Relaxed crystal structures

Ga4SnS7 (Pc), relaxed in r2SCAN+rVV10:
{"group": "Pc", "cell": {"a": 7.266, "b": 6.359, "c": 12.416, "beta": 106.64}, "sites": [["Ga", "2a", 0, 0.0638, 0], ["Ga", "2a", 0.2513, 0.422, 0.5096], ["Ga", "2a", 0.374, 0.2483, 0.244], ["Ga", "2a", 0.5064, 0.0763, 0.0023], ["Sn", "2a", 0.8503, 0.3783, 0.1991], ["S", "2a", 0.0923, 0.067, 0.193], ["S", "2a", 0.216, 0.2461, 0.9281], ["S", "2a", 0.3699, 0.4146, 0.6953], ["S", "2a", 0.4827, 0.263, 0.4393], ["S", "2a", 0.6085, 0.0627, 0.195], ["S", "2a", 0.7324, 0.2657, 0.9549], ["S", "2a", 0.9613, 0.2707, 0.4368]]}
